Relaxed structures from a DFT study of gaseous P(vinyl)2; name: divinylphosphorus

They can include metastable forms and fragments. An ion may have rearranged or come apart. Learned potentials proposed many of the starting structures.

The neutral form of P(vinyl)2 (4 C, 6 H and 1 P atoms, doublet), relaxed in ωB97X-D3(BJ):
11
pbc="F F F"
P -0.674 -0.328 -0.543
C 1.449 -2.003 -0.962
C 0.985 -0.924 -0.309
H 2.462 -2.366 -0.818
H 0.823 -2.551 -1.661
H 1.646 -0.403 0.381
C -1.768 1.848 0.705
C -0.682 1.071 0.554
H -1.774 2.697 1.379
H -2.683 1.65 0.152
H 0.216 1.309 1.121

The cation of P(vinyl)2 (4 C, 6 H and 1 P atoms, charge +1, singlet), relaxed in ωB97X-D3(BJ):
11
pbc="F F F"
P -0.544 -0.27 -0.43
C 1.368 -1.987 -0.972
C 1.072 -0.888 -0.24
H 2.347 -2.456 -0.929
H 0.634 -2.442 -1.632
H 1.808 -0.435 0.416
C -1.779 1.784 0.646
C -0.6 1.12 0.617
H -1.924 2.666 1.263
H -2.627 1.458 0.049
H 0.245 1.45 1.213

The anion of P(vinyl)2 (4 C, 6 H and 1 P atoms, charge -1, singlet), relaxed in ωB97X-D3(BJ):
11
pbc="F F F"
P -1.011 -0.346 0.048
C 0.483 -1.628 2.088
C 0.413 -0.768 1.051
H -0.389 -2.182 2.429
H 1.413 -1.801 2.623
H 1.345 -0.262 0.784
C -0.793 1.523 -2.073
C -0.234 0.828 -1.06
H -1.847 1.418 -2.322
H -0.211 2.213 -2.679
H 0.832 1.005 -0.888
